Relaxed crystal structures

NaBC (P63/mmc), relaxed in r2SCAN:
{"group": "P6_3/mmc", "cell": {"a": 2.807, "c": 16.64}, "sites": [["Na", "2a", 0, 0, 0], ["Na", "2b", 0, 0, 0.25], ["B", "4f", "1/3", "2/3", 0.1249], ["C", "4f", "1/3", "2/3", 0.6249]]}

NaMgN (P63/mmc), relaxed in r2SCAN:
{"group": "P6_3/mmc", "cell": {"a": 3.529, "c": 8.045}, "sites": [["Na", "2a", 0, 0, 0], ["Mg", "2c", "1/3", "2/3", 0.25], ["N", "2d", "1/3", "2/3", 0.75]]}

NaZnN (P63/mmc), relaxed in r2SCAN:
{"group": "P6_3/mmc", "cell": {"a": 3.401, "c": 8.091}, "sites": [["Na", "2a", 0, 0, 0], ["Zn", "2c", "1/3", "2/3", 0.25], ["N", "2d", "1/3", "2/3", 0.75]]}

NaBeP (P63/mmc), relaxed in r2SCAN:
{"group": "P6_3/mmc", "cell": {"a": 3.678, "c": 8.737}, "sites": [["Na", "2a", 0, 0, 0], ["Be", "2c", "1/3", "2/3", 0.25], ["P", "2d", "1/3", "2/3", 0.75]]}

NaZnP (P63/mmc), relaxed in r2SCAN:
{"group": "P6_3/mmc", "cell": {"a": 4.006, "c": 8.583}, "sites": [["Na", "2a", 0, 0, 0], ["Zn", "2c", "1/3", "2/3", 0.25], ["P", "2d", "1/3", "2/3", 0.75]]}

Na2BeNF (P63/mmc), relaxed in r2SCAN:
{"group": "P6_3/mmc", "cell": {"a": 2.995, "c": 13.543}, "sites": [["F", "2a", 0, 0, 0], ["Na", "4f", "1/3", "2/3", 0.1042], ["Be", "2b", 0, 0, 0.25], ["N", "2d", "1/3", "2/3", 0.75]]}

NaCuS (P63/mmc), relaxed in r2SCAN:
{"group": "P6_3/mmc", "cell": {"a": 3.897, "c": 8.063}, "sites": [["Na", "2a", 0, 0, 0], ["Cu", "2c", "1/3", "2/3", 0.25], ["S", "2d", "1/3", "2/3", 0.75]]}

NaAlC (P63/mmc), relaxed in r2SCAN:
{"group": "P6_3/mmc", "cell": {"a": 3.412, "c": 8.985}, "sites": [["Na", "2a", 0, 0, 0], ["Al", "2c", "1/3", "2/3", 0.25], ["C", "2d", "1/3", "2/3", 0.75]]}

NaMgP (P63/mmc), relaxed in r2SCAN:
{"group": "P6_3/mmc", "cell": {"a": 4.335, "c": 7.779}, "sites": [["Na", "2a", 0, 0, 0], ["Mg", "2c", "1/3", "2/3", 0.25], ["P", "2d", "1/3", "2/3", 0.75]]}
